Relaxed structures from a DFT study of La on Hf's site in a stack of orthorhombic Hf0.5Zr0.5O2 between TiN(111) electrodes with 5.6 more O per nm²

They can include metastable forms and reference structures, such as a clean host or a free molecule. Learned potentials proposed many of the starting structures, and made any amorphous part.

A periodic cell (Hf35LaN60O162Ti80Zr36), relaxed in r2SCAN:
374
Lattice="15.1531 0 0 0 10.5307 0 -0.4786 1.3889 25.1728" pbc="T T T"
Ti 1.71 2.477 0.025
Ti 7.691 2.505 0.005
Ti 4.665 2.55 0.006
Ti 9.173 5.065 0.021
Ti 12.286 5.22 0.015
Ti 1.685 7.755 0.036
Ti 4.649 7.823 0.001
Ti 10.73 7.795 0.015
Ti 3.167 10.349 0.039
Ti 9.183 10.324 0.027
Ti 3.204 5.103 0.062
N 13.773 0.82 1.047
N 12.247 3.436 0.997
N 1.662 0.749 1.124
N 10.712 0.749 1.09
N 4.678 0.769 1.11
N 7.69 0.758 1.115
N 0.178 3.417 1.073
N 6.185 3.415 1.104
N 1.648 6.008 1.111
N 7.693 6.025 1.111
N 10.74 5.995 1.063
N 4.684 6.053 1.129
N 13.778 6.066 1.105
N 9.215 8.62 1.144
N 0.13 8.683 1.069
N 6.192 8.677 1.096
N 12.268 8.699 1.074
N 3.182 3.381 1.159
N 9.184 3.355 1.153
N 3.168 8.642 1.159
Ti 12.273 1.674 2.241
Ti 13.787 4.294 2.24
Ti 0.118 1.646 2.274
Ti 3.158 1.643 2.297
Ti 9.216 1.632 2.285
Ti 6.186 1.653 2.293
Ti 1.655 4.276 2.29
Ti 4.692 4.27 2.322
Ti 7.683 4.261 2.31
Ti 10.72 4.255 2.261
Ti 0.113 6.918 2.284
Ti 3.184 6.921 2.312
Ti 6.187 6.918 2.291
Ti 9.221 6.904 2.286
Ti 12.272 6.931 2.284
Ti 1.66 9.547 2.29
Ti 4.679 9.531 2.31
Ti 7.699 9.528 2.307
Ti 10.728 9.537 2.271
Ti 13.771 9.578 2.254
N 1.64 2.528 3.531
N 10.739 2.525 3.513
N 13.771 2.54 3.501
N 9.213 5.143 3.532
N 0.128 5.165 3.521
N 3.163 5.158 3.547
N 12.259 5.166 3.501
N 1.64 7.79 3.528
N 10.745 7.785 3.522
N 13.777 7.8 3.51
N 0.13 10.434 3.518
N 3.165 10.423 3.547
N 6.185 10.404 3.548
N 9.209 10.404 3.532
N 12.263 10.439 3.491
N 4.678 2.51 3.555
N 7.699 2.503 3.554
N 6.185 5.143 3.556
N 4.682 7.783 3.561
N 7.701 7.768 3.55
Ti 10.735 0.766 4.74
Ti 12.264 3.422 4.741
Ti 12.279 8.673 4.739
Ti 7.684 0.733 4.795
Ti 1.635 0.785 4.779
Ti 4.683 0.759 4.803
Ti 13.773 0.773 4.755
Ti 0.117 3.415 4.769
Ti 3.155 3.401 4.793
Ti 6.195 3.365 4.816
Ti 9.222 3.407 4.771
Ti 1.637 6.048 4.78
Ti 4.678 6.024 4.799
Ti 7.684 6.006 4.798
Ti 10.728 6.035 4.762
Ti 13.775 6.027 4.779
Ti 6.2 8.636 4.818
Ti 0.122 8.681 4.768
Ti 3.154 8.663 4.789
Ti 9.215 8.652 4.772
N 3.159 1.671 5.948
N 12.266 1.664 5.924
N 1.634 4.301 5.945
N 10.734 4.323 5.916
N 12.26 6.932 5.943
N 1.64 9.57 5.946
N 10.743 9.563 5.887
N 13.777 9.554 5.939
N 6.177 1.589 6.017
N 9.219 1.621 5.95
N 0.131 1.656 5.975
N 7.704 4.236 6.001
N 4.658 4.263 5.977
N 13.755 4.294 5.965
N 0.138 6.922 5.971
N 3.159 6.938 5.952
N 6.178 6.86 6.02
N 9.229 6.899 5.957
N 4.665 9.528 5.981
N 7.703 9.486 5.996
Ti 1.685 2.561 7.043
Ti 10.746 2.573 6.955
Ti 3.128 5.202 7.043
Ti 12.195 5.176 7.023
Ti 1.681 7.83 7.046
Ti 10.756 7.851 7.015
Ti 9.236 10.387 7.043
Ti 12.214 10.416 6.981
Ti 3.138 10.467 7.04
Ti 4.649 2.539 7.084
Ti 7.697 2.457 7.078
Ti 13.765 2.558 7.05
Ti 6.175 5.067 7.099
Ti 0.138 5.163 7.063
Ti 9.228 5.159 7.061
Ti 7.71 7.709 7.094
Ti 4.651 7.804 7.085
Ti 13.776 7.823 7.051
Ti 6.2 10.336 7.105
Ti 0.133 10.423 7.062
O 10.758 0.695 8.09
O 1.624 0.829 8.324
O 3.162 3.48 8.286
O 1.624 6.101 8.329
O 10.736 6.133 8.255
O 3.159 8.745 8.282
O 12.309 8.748 8.307
O 9.217 3.429 8.368
O 12.296 3.5 8.358
O 4.562 0.62 8.518
O 7.624 0.601 8.492
O 13.954 0.785 8.534
O 6.282 3.216 8.469
O -0.03 3.41 8.514
O 4.544 5.888 8.524
O 7.51 5.888 8.5
O 13.991 6.062 8.541
O 6.306 8.484 8.481
O 9.325 8.525 8.483
O -0.019 8.675 8.512
Hf 0.485 1.769 9.794
Hf 13.484 4.42 9.822
Hf 0.472 7.032 9.788
Hf 13.447 9.665 9.81
Hf 5.853 1.568 9.881
La 10.617 2.024 9.879
Hf 8.054 4.243 9.912
Hf 5.855 6.832 9.867
Hf 8.078 9.479 9.908
Hf 3.317 4.58 10.021
Hf 10.613 7.18 10.008
Hf 3.315 9.846 10.013
O 12.09 5.819 10.615
O 1.878 3.172 10.65
O 9.242 5.808 10.692
O 1.844 8.445 10.651
O 7.32 2.519 10.824
O 4.636 3.141 10.799
O 4.602 8.402 10.776
O 12.024 8.495 10.84
O 6.602 10.425 10.838
O 12.175 10.995 10.785
O 1.934 0.634 10.868
O 6.631 5.186 10.891
O 1.912 5.89 10.867
O 7.224 7.838 10.921
O 12.144 3.374 11.031
O 9.222 10.939 10.964
O 14.581 3.158 11.138
O 14.514 8.431 11.144
O 14.622 11.064 11.136
O 14.577 5.806 11.166
O 9.475 8.571 11.19
O 4.434 0.684 11.268
O 4.432 5.946 11.26
O 9.405 3.459 11.445
Zr 3.087 2.116 12.1
Zr 3.079 7.384 12.094
Zr 10.856 9.997 12.127
Zr 13.086 1.904 12.207
Zr 0.915 4.546 12.185
Zr 10.896 4.7 12.169
Zr 13.051 7.201 12.175
Zr 0.921 9.823 12.172
O 10.664 6.787 12.326
Zr 5.456 4.356 12.443
Zr 8.469 7.025 12.403
Zr 5.46 9.611 12.422
Zr 8.472 1.72 12.455
O 6.883 3.119 13.413
O 12.444 5.651 13.416
O 7.091 5.76 13.405
O 2.138 5.853 13.442
O 6.902 8.388 13.421
O 11.921 8.528 13.443
O 7.032 11.008 13.409
O 2.125 11.107 13.448
O 1.666 3.06 13.451
O 11.839 3.196 13.495
O 1.663 8.336 13.452
O 12.312 10.985 13.481
O 4.327 2.679 13.71
O 4.341 7.937 13.693
O 9.651 10.518 13.786
O 14.222 2.45 13.919
O -0.168 5.056 13.95
O 9.713 5.186 13.88
O 14.225 7.711 13.889
O -0.225 10.361 13.891
O 4.717 5.253 14.118
O 9.197 7.851 14.143
O 4.697 10.515 14.105
O 9.186 2.544 14.194
Hf 10.939 6.872 14.594
Hf 0.738 1.558 14.721
Hf 5.84 1.631 14.714
Hf 10.917 1.601 14.654
Hf 3.029 4.243 14.673
Hf 8.105 4.249 14.725
Hf 13.273 4.192 14.711
Hf 0.733 6.831 14.71
Hf 5.864 6.901 14.717
Hf 3.029 9.502 14.672
Hf 8.1 9.533 14.723
Hf 13.262 9.493 14.709
O 12.205 5.612 15.88
O 11.857 8.241 15.919
O 1.757 2.956 15.969
O 6.769 3.024 15.982
O 11.864 2.971 15.958
O 2.112 5.597 15.981
O 7.15 5.655 15.961
O 1.762 8.219 15.973
O 6.789 8.29 15.986
O 2.099 10.854 15.987
O 7.148 10.929 15.964
O 12.209 10.862 15.963
O 4.114 3.719 16.424
O 9.86 6.379 16.399
O 4.124 8.981 16.415
O -0.286 1.036 16.464
O 4.794 1.135 16.503
O 9.852 1.094 16.459
O 14.239 3.683 16.492
O 9.118 3.772 16.519
O -0.277 6.309 16.459
O 4.805 6.408 16.497
O 9.131 9.046 16.505
O 14.26 8.951 16.456
Zr 13.201 1.924 17.239
Zr 8.193 1.97 17.238
Zr 10.835 4.596 17.176
Zr 8.222 7.224 17.241
Zr 13.21 7.212 17.195
Zr 10.82 9.853 17.238
Zr 3.125 1.96 17.288
Zr 0.741 4.574 17.271
Zr 5.759 4.604 17.256
Zr 3.133 7.222 17.276
Zr 0.735 9.84 17.298
Zr 5.765 9.865 17.251
O 12.204 5.852 18.431
O 11.824 3.217 18.488
O 7.146 5.899 18.52
O 11.854 8.48 18.478
O 12.193 11.124 18.548
O 7.15 11.152 18.521
O 1.76 3.262 18.581
O 6.8 3.27 18.566
O 2.091 5.889 18.569
O 1.779 8.528 18.584
O 6.791 8.531 18.574
O 2.079 11.166 18.585
O 9.802 5.185 18.91
O 14.254 7.837 18.942
O 9.178 2.535 19.002
O 14.252 2.528 18.96
O 4.147 2.585 19.032
O -0.305 5.19 18.987
O 4.721 5.205 18.989
O 9.202 7.822 18.978
O 4.159 7.85 19.021
O -0.301 10.444 19.036
O 9.814 10.433 19.006
O 4.727 10.474 18.984
Hf 13.162 4.269 19.706
Hf 10.893 6.901 19.722
Hf 0.704 1.667 19.826
Hf 5.821 1.666 19.764
Hf 10.842 1.661 19.775
Hf 3.095 4.298 19.839
Hf 8.204 4.299 19.784
Hf 0.699 6.924 19.774
Hf 5.823 6.928 19.77
Hf 8.17 9.539 19.798
Hf 13.167 9.523 19.766
Hf 3.133 9.554 19.836
O 12.181 5.606 20.942
O 11.834 2.979 21.049
O 11.812 8.25 21.031
O 7.106 5.581 21.07
O 7.112 10.859 21.07
O 12.201 10.927 21.141
O 1.696 2.98 21.174
O 6.756 2.987 21.171
O 2.075 5.624 21.168
O 6.794 8.22 21.193
O 1.683 8.251 21.177
O 2.12 10.872 21.172
O 9.715 6.257 21.302
O 9.213 3.626 21.445
O 14.203 3.629 21.354
O -0.342 6.339 21.415
O 4.735 6.283 21.409
O 14.155 8.957 21.431
O 9.74 11.531 21.418
O 4.752 11.553 21.417
O 4.117 3.643 21.543
O 4.128 8.879 21.546
O 9.201 8.888 21.48
O -0.309 11.539 21.524
Zr 8.191 1.929 22.23
Zr 10.815 9.809 22.222
Zr 3.153 1.921 22.259
Zr 13.265 2.047 22.34
Zr 10.841 4.666 22.285
Zr 3.14 7.116 22.299
Zr 8.215 7.094 22.273
Zr 0.599 9.789 22.261
Zr 0.463 4.684 22.356
Zr 5.693 4.673 22.382
Zr 5.692 9.919 22.389
Zr 13.253 7.231 22.501
O 11.695 6.245 23.314
O 14.043 5.45 23.605
O 11.825 3.166 23.733
O 7.013 5.803 23.749
O 11.837 8.757 23.714
O -0.306 2.988 23.824
O 9.556 5.282 23.791
O 4.204 5.691 23.847
O -0.274 8.367 23.812
O 4.206 10.94 23.848
O 7.161 10.987 23.768
O 5.707 3.17 23.891
O 1.425 5.667 23.921
O 5.702 8.451 23.911
O 1.205 10.879 23.93
O 13.307 11.13 23.878
O 8.642 2.83 23.992
O 2.713 2.947 23.974
O 2.698 8.248 23.963
O 8.706 8.165 23.977
O 10.21 10.869 23.959
Ti 13.376 3.972 25.076
Ti -0.358 6.587 25.098
Ti 13.294 9.194 25.098
Ti 5.701 11.827 25.149
Ti 11.762 11.847 25.143
Ti -0.31 11.856 25.14
Ti 10.17 3.881 25.16
Ti 5.674 6.567 25.16
Ti 7.246 9.169 25.167

A periodic cell (Hf35LaN60O162Ti80Zr36), relaxed in r2SCAN:
374
Lattice="15.1531 0 0 0 10.5307 0 -0.4786 1.3889 25.1728" pbc="T T T"
Ti 1.696 2.487 0.025
Ti 7.671 2.526 0.005
Ti 4.644 2.559 0.006
Ti 9.142 5.078 0.024
Ti 12.261 5.25 0.004
Ti 1.665 7.765 0.038
Ti 4.633 7.835 0.002
Ti 7.705 7.797 0
Ti 10.71 7.816 0.022
Ti 9.166 10.345 0.034
Ti 3.149 10.368 0.04
Ti 3.187 5.123 0.064
N 13.754 0.836 1.043
N 12.227 3.456 0.99
N 1.643 0.764 1.127
N 4.659 0.786 1.114
N 7.67 0.773 1.121
N 10.692 0.771 1.09
N 0.159 3.433 1.072
N 6.165 3.432 1.106
N 1.632 6.025 1.117
N 7.672 6.046 1.121
N 10.714 6.017 1.065
N 4.665 6.072 1.135
N 13.758 6.088 1.089
N 0.113 8.701 1.076
N 6.176 8.696 1.102
N 12.244 8.721 1.083
N 3.163 3.398 1.159
N 9.165 3.375 1.155
N 9.195 8.644 1.15
N 3.148 8.66 1.159
Ti 12.248 1.694 2.236
Ti 13.763 4.314 2.235
Ti 0.102 1.667 2.266
Ti 3.138 1.659 2.3
Ti 6.165 1.668 2.299
Ti 9.198 1.656 2.286
Ti 1.633 4.294 2.291
Ti 4.671 4.291 2.32
Ti 7.667 4.284 2.315
Ti 10.705 4.28 2.256
Ti 0.093 6.934 2.276
Ti 3.169 6.941 2.319
Ti 6.166 6.934 2.304
Ti 9.195 6.932 2.296
Ti 12.254 6.957 2.285
Ti 7.686 9.546 2.325
Ti 1.633 9.565 2.291
Ti 4.662 9.554 2.31
Ti 10.709 9.561 2.284
Ti 13.746 9.59 2.266
N 1.621 2.543 3.53
N 10.72 2.55 3.505
N 13.755 2.559 3.494
N 0.103 5.184 3.517
N 3.142 5.177 3.55
N 9.193 5.172 3.531
N 12.24 5.193 3.495
N 1.615 7.81 3.531
N 10.722 7.814 3.535
N 13.749 7.827 3.516
N 3.143 10.441 3.547
N 9.196 10.43 3.545
N 0.102 10.452 3.52
N 12.236 10.462 3.499
N 4.657 2.527 3.556
N 7.675 2.526 3.554
N 6.167 5.167 3.562
N 4.666 7.802 3.569
N 7.685 7.795 3.563
N 6.167 10.424 3.556
Ti 13.743 0.808 4.747
Ti 12.254 3.444 4.721
Ti 1.605 0.798 4.774
Ti 4.658 0.776 4.808
Ti 7.66 0.769 4.793
Ti 10.729 0.798 4.754
Ti 0.106 3.433 4.763
Ti 3.139 3.416 4.794
Ti 6.163 3.403 4.801
Ti 9.187 3.429 4.765
Ti 4.65 6.033 4.802
Ti 7.672 6.045 4.811
Ti 1.608 6.063 4.776
Ti 10.714 6.064 4.755
Ti 13.756 6.066 4.762
Ti 0.099 8.694 4.772
Ti 3.138 8.685 4.787
Ti 6.183 8.656 4.822
Ti 9.192 8.678 4.807
Ti 12.234 8.708 4.763
N 9.214 1.687 5.946
N 12.242 1.693 5.907
N 1.611 4.32 5.944
N 10.722 4.359 5.891
N 12.23 6.967 5.949
N 1.612 9.589 5.944
N 13.73 9.59 5.948
N 6.144 1.612 6.018
N 0.108 1.672 5.97
N 3.133 1.685 5.952
N 4.631 4.281 5.97
N 7.681 4.266 6.001
N 13.751 4.306 5.962
N 0.117 6.937 5.96
N 6.171 6.87 6.035
N 9.207 6.907 5.968
N 3.139 6.958 5.961
N 4.636 9.55 5.979
N 7.72 9.537 6.029
N 10.712 9.599 5.97
Ti 10.765 2.661 6.926
Ti 1.657 2.579 7.041
Ti 3.107 5.21 7.043
Ti 12.191 5.19 7.023
Ti 1.65 7.847 7.044
Ti 3.099 10.481 7.043
Ti 9.235 10.53 7.048
Ti 12.238 10.458 7.026
Ti 7.657 2.473 7.087
Ti 13.726 2.538 7.059
Ti 4.628 2.566 7.09
Ti 6.142 5.049 7.116
Ti 0.115 5.199 7.056
Ti 9.236 5.161 7.069
Ti 7.707 7.739 7.147
Ti 4.657 7.832 7.085
Ti 10.704 7.822 7.062
Ti 13.764 7.832 7.053
Ti 6.165 10.318 7.118
Ti 0.091 10.44 7.068
O 10.805 6.068 8.247
O 1.579 0.849 8.302
O 9.207 3.429 8.35
O 3.133 3.493 8.28
O 12.284 3.506 8.322
O 1.597 6.12 8.31
O 3.136 8.761 8.27
O 12.311 8.779 8.29
O 6.218 8.456 8.443
O 4.512 0.634 8.514
O 7.435 0.751 8.475
O 13.882 0.761 8.51
O 6.253 3.251 8.46
O -0.041 3.386 8.499
O 7.451 5.834 8.507
O 4.53 5.881 8.53
O 13.973 6.051 8.533
O -0.027 8.664 8.509
O 9.152 7.962 8.67
O 9.905 10.343 8.82
La 10.599 1.843 9.746
Hf 0.5 1.773 9.813
Hf 13.456 4.387 9.825
Hf 0.475 7.017 9.803
Hf 13.443 9.625 9.83
Hf 5.892 1.516 9.861
Hf 8.052 4.2 9.92
Hf 5.899 6.825 9.873
Hf 8.28 9.54 9.86
Hf 3.344 4.565 10.03
Hf 10.566 7.126 10.022
Hf 3.341 9.821 10.024
O 12.091 5.749 10.631
O 1.855 8.421 10.643
O 1.882 3.153 10.654
O 9.243 5.727 10.737
O 4.631 3.126 10.795
O 4.613 8.376 10.774
O 12.037 8.429 10.821
O 6.655 10.37 10.772
O 12.176 10.945 10.797
O 1.961 0.619 10.852
O 7.264 2.535 10.883
O 6.664 5.183 10.923
O 1.923 5.867 10.856
O 7.241 7.833 10.927
O 12.117 3.286 10.972
O 14.573 3.145 11.138
O 14.639 11.04 11.112
O 14.586 5.78 11.155
O 14.527 8.405 11.157
O 9.506 8.561 11.241
O 9.21 10.944 11.152
O 4.477 0.653 11.265
O 4.454 5.922 11.262
O 9.452 3.357 11.363
Zr 3.116 2.09 12.094
Zr 10.896 4.633 12.141
Zr 3.101 7.36 12.09
Zr 13.071 1.874 12.189
Zr 0.928 4.523 12.183
Zr 13.049 7.152 12.162
Zr 0.945 9.799 12.166
Zr 10.87 9.97 12.176
O 10.665 6.733 12.331
Zr 5.486 4.324 12.439
Zr 8.455 7.007 12.394
Zr 5.54 9.584 12.377
Zr 8.491 1.757 12.492
O 1.686 3.034 13.442
O 12.458 5.605 13.402
O 7.115 5.739 13.437
O 2.154 5.829 13.435
O 1.684 8.314 13.446
O 6.917 8.362 13.44
O 11.937 8.48 13.441
O 7.074 10.985 13.401
O 2.154 11.084 13.439
O 6.906 3.112 13.453
O 11.861 3.159 13.477
O 12.362 10.946 13.487
O 4.347 2.647 13.71
O 4.352 7.906 13.693
O 14.241 2.425 13.913
O 9.752 5.118 13.894
O 14.239 7.678 13.891
O -0.191 10.328 13.898
O 9.724 10.463 13.892
O -0.146 5.031 13.953
O 4.738 5.224 14.116
O 4.743 10.479 14.077
O 9.201 7.804 14.154
O 9.203 2.521 14.251
Hf 10.947 6.83 14.577
Hf 0.754 1.535 14.709
Hf 5.866 1.599 14.712
Hf 10.946 1.566 14.659
Hf 3.049 4.221 14.662
Hf 13.29 4.162 14.697
Hf 0.752 6.812 14.704
Hf 5.875 6.879 14.724
Hf 3.067 9.485 14.652
Hf 8.127 9.502 14.733
Hf 13.284 9.455 14.701
Hf 8.128 4.24 14.76
O 12.23 5.595 15.874
O 11.868 8.219 15.915
O 1.774 2.938 15.961
O 6.783 2.997 16.003
O 11.885 2.959 15.954
O 2.134 5.579 15.975
O 7.159 5.635 15.986
O 1.783 8.205 15.965
O 6.806 8.264 16
O 2.128 10.837 15.979
O 12.24 10.841 15.966
O 7.172 10.905 15.967
O 4.127 3.697 16.429
O 9.875 6.35 16.401
O 4.147 8.959 16.412
O -0.257 1.022 16.471
O 4.81 1.105 16.496
O 9.89 1.084 16.502
O 14.256 3.665 16.494
O -0.25 6.295 16.467
O 4.817 6.381 16.506
O 14.277 8.932 16.461
O 9.144 9.022 16.528
O 9.126 3.76 16.563
Zr 8.215 1.95 17.247
Zr 13.22 1.904 17.233
Zr 10.862 4.578 17.172
Zr 8.24 7.201 17.247
Zr 13.225 7.192 17.183
Zr 10.843 9.834 17.232
Zr 3.142 1.939 17.275
Zr 0.761 4.554 17.26
Zr 5.771 4.577 17.267
Zr 3.147 7.205 17.267
Zr 0.76 9.824 17.282
Zr 5.786 9.843 17.251
O 12.227 5.828 18.428
O 11.839 3.192 18.486
O 7.166 5.878 18.538
O 11.871 8.457 18.478
O 7.17 11.13 18.527
O 12.22 11.099 18.548
O 1.772 3.235 18.574
O 6.814 3.25 18.583
O 2.114 5.864 18.566
O 1.792 8.505 18.577
O 6.805 8.511 18.586
O 2.103 11.142 18.582
O 9.832 5.166 18.923
O 14.264 7.815 18.949
O 9.186 2.514 19.03
O 14.262 2.508 18.969
O 4.161 2.568 19.032
O -0.28 5.168 18.992
O 4.742 5.187 19.01
O 4.171 7.833 19.026
O 9.215 7.8 18.993
O -0.274 10.422 19.039
O 9.842 10.408 19.022
O 4.748 10.457 18.993
Hf 13.179 4.252 19.698
Hf 10.914 6.886 19.716
Hf 0.723 1.647 19.817
Hf 10.862 1.64 19.769
Hf 5.838 1.651 19.764
Hf 3.103 4.279 19.832
Hf 8.223 4.287 19.783
Hf 0.718 6.908 19.762
Hf 5.838 6.915 19.775
Hf 3.144 9.539 19.828
Hf 8.191 9.522 19.799
Hf 13.187 9.507 19.758
O 12.206 5.599 20.943
O 11.844 2.973 21.048
O 11.828 8.241 21.038
O 7.129 5.573 21.084
O 7.136 10.851 21.076
O 12.217 10.917 21.142
O 1.706 2.972 21.169
O 6.764 2.979 21.187
O 2.096 5.617 21.171
O 1.695 8.244 21.171
O 6.807 8.213 21.209
O 2.137 10.865 21.174
O 9.74 6.254 21.303
O 14.211 3.629 21.361
O -0.321 6.336 21.415
O 4.757 6.283 21.428
O 14.168 8.953 21.437
O 4.773 11.548 21.428
O 9.764 11.528 21.426
O 4.125 3.638 21.547
O 9.222 3.627 21.462
O 4.138 8.875 21.549
O 9.218 8.881 21.493
O -0.297 11.535 21.528
Zr 8.21 1.924 22.231
Zr 10.828 9.806 22.226
Zr 3.167 1.916 22.261
Zr 13.273 2.041 22.331
Zr 10.854 4.665 22.28
Zr 3.152 7.115 22.3
Zr 8.239 7.081 22.281
Zr 0.613 9.783 22.257
Zr 0.48 4.678 22.351
Zr 5.706 4.662 22.375
Zr 5.71 9.909 22.378
Zr 13.267 7.216 22.48
O 11.716 6.235 23.311
O 14.051 5.451 23.599
O 11.813 3.173 23.734
O 11.81 8.736 23.744
O -0.318 2.99 23.83
O 9.554 5.318 23.786
O 7.003 5.801 23.767
O -0.294 8.371 23.823
O 7.147 10.997 23.779
O 5.685 3.178 23.903
O 1.415 5.676 23.927
O 4.19 5.708 23.861
O 5.686 8.462 23.92
O 1.187 10.882 23.936
O 4.188 10.957 23.858
O 13.283 11.132 23.882
O 8.622 2.851 23.997
O 2.696 2.958 23.968
O 8.679 8.181 23.986
O 2.681 8.26 23.962
O 10.194 10.88 23.961
Ti 13.358 3.996 25.066
Ti -0.366 6.593 25.098
Ti 13.276 9.238 25.103
Ti 5.682 11.848 25.149
Ti -0.325 11.866 25.14
Ti 11.741 11.863 25.141
Ti 10.147 3.906 25.156
Ti 5.658 6.591 25.161
